Relaxed structures: P2/c GdTaO4(001) on P63mc AlN(11-20)

1 cell of GdTaO4(001) on 1 of AlN(11-20), with [100] along [0001]; the film is strained by −1.6% and −3.3% in the plane and +2.0% along its normal. The learned potential PET-MAD placed the film on the substrate, for up to three pairs of terminations. DFT then relaxed up to 6 Å on each side of the interface, with the rest of the substrate held and the rest of the film rigid, and the same atoms of each slab alone.

The interface (24 Al, 7 Gd, 24 N, 28 O and 7 Ta atoms), relaxed in r2SCAN+rVV10:
90
Lattice="4.9718 0 0 0 5.3721 0 0 0 50.4" pbc="T T F"
N 3.107 0.896 7.065
N 0.623 4.478 7.066
Al 4.869 0.734 7.237
Al 2.385 4.64 7.233
Al 2.488 1.804 8.548
Al 0.001 3.568 8.547
N 0.591 1.79 8.586
N 3.077 3.582 8.584
N 3.063 0.905 10.141
N 0.577 4.468 10.141
Al 4.963 0.891 10.16
Al 2.478 4.482 10.159
N 0.582 1.79 11.694
Al 2.478 1.794 11.696
N 3.068 3.582 11.693
Al 4.963 3.579 11.695
N 3.066 0.895 13.242
Al 4.963 0.895 13.242
N 0.58 4.477 13.242
Al 2.478 4.477 13.242
N 0.58 1.791 14.793
Al 2.478 1.791 14.793
N 3.066 3.581 14.793
Al 4.963 3.581 14.793
N 3.066 0.895 16.344
Al 4.963 0.895 16.344
N 0.58 4.477 16.344
Al 2.478 4.477 16.344
N 0.58 1.791 17.895
Al 2.478 1.791 17.895
N 3.066 3.581 17.895
Al 4.963 3.581 17.895
N 3.07 0.893 19.441
Al 4.966 0.894 19.444
N 0.583 4.477 19.442
Al 2.481 4.475 19.453
N 0.587 1.791 20.988
Al 2.481 1.789 20.983
N 3.072 3.582 21.02
Al 4.971 3.58 20.986
N 3.085 0.89 22.524
N 0.592 4.488 22.525
Al 0.009 0.904 22.559
Al 2.487 4.479 22.586
Al 2.463 1.795 24.02
Al 0.018 3.562 24.032
N 0.608 1.818 24.071
N 3.092 3.578 24.187
O 2.954 0.763 25.409
O 0.745 4.351 25.442
Ta 2.597 4.388 26.147
Gd 0.118 1.218 26.326
O 3.663 3.026 26.899
O 3.679 0.129 27.74
O 1.371 4.925 27.661
O 1.197 2.147 28.063
Gd 4.768 3.797 28.912
Ta 2.284 0.891 28.959
O 3.459 2.121 29.733
O 0.982 0.208 30.226
O 3.319 4.914 30.39
O 0.866 2.979 30.813
Gd 4.495 1.304 31.641
Ta 2.01 4.176 31.641
O 3.149 2.974 32.469
O 0.696 4.912 32.901
O 3.023 0.199 33.079
O 0.569 2.136 33.509
Ta 1.708 0.935 34.338
Gd 4.195 3.809 34.337
O 2.849 2.137 35.166
O 0.395 0.201 35.597
O 2.723 4.913 35.776
O 0.267 2.979 36.206
Gd 3.896 1.304 37.035
Ta 1.412 4.176 37.035
O 2.55 2.974 37.863
O 0.1 4.977 38.222
O 2.458 0.183 38.509
O 0.017 2.211 38.862
Ta 1.14 0.999 39.698
Gd 3.635 3.849 39.715
O 2.263 2.202 40.59
O 4.811 0.155 40.791
O 2.269 5 41.308
O 4.648 2.929 41.615
Gd 3.472 1.276 42.377
Ta 0.98 4.04 42.396
O 2.048 2.857 43.316
O 0.084 5.269 43.433

The strained slab of P2/c GdTaO4(001) alone (7 Gd, 28 O and 7 Ta atoms), relaxed in r2SCAN+rVV10:
42
Lattice="4.9718 0 0 0 5.3721 0 0 0 32" pbc="T T F"
O 3.288 5.257 6.862
O 1.366 2.881 6.973
Gd 4.932 1.253 7.863
Ta 2.437 4.029 7.926
O 3.75 2.901 8.672
O 1.138 4.986 9.01
O 3.562 0.122 9.502
O 1.183 2.187 9.693
Ta 2.272 0.967 10.61
Gd 4.758 3.827 10.595
O 3.386 2.18 11.453
O 0.957 0.17 11.806
O 3.309 4.945 12.099
O 0.863 2.961 12.475
Gd 4.492 1.286 13.304
Ta 2.007 4.159 13.303
O 3.146 2.956 14.131
O 0.693 4.895 14.563
O 3.02 0.181 14.741
O 0.566 2.119 15.172
Ta 1.705 0.918 16.001
Gd 4.192 3.791 16
O 2.846 2.119 16.828
O 0.392 0.184 17.259
O 2.72 4.896 17.439
O 0.264 2.961 17.869
Gd 3.893 1.286 18.697
Ta 1.409 4.159 18.697
O 2.547 2.956 19.525
O 0.097 4.959 19.884
O 2.455 0.165 20.172
O 0.013 2.193 20.524
Ta 1.137 0.982 21.36
Gd 3.631 3.831 21.378
O 2.26 2.185 22.252
O 4.808 0.137 22.454
O 2.266 4.982 22.97
O 4.645 2.911 23.278
Gd 3.469 1.258 24.039
Ta 0.977 4.022 24.059
O 2.045 2.84 24.978
O 0.081 5.251 25.095
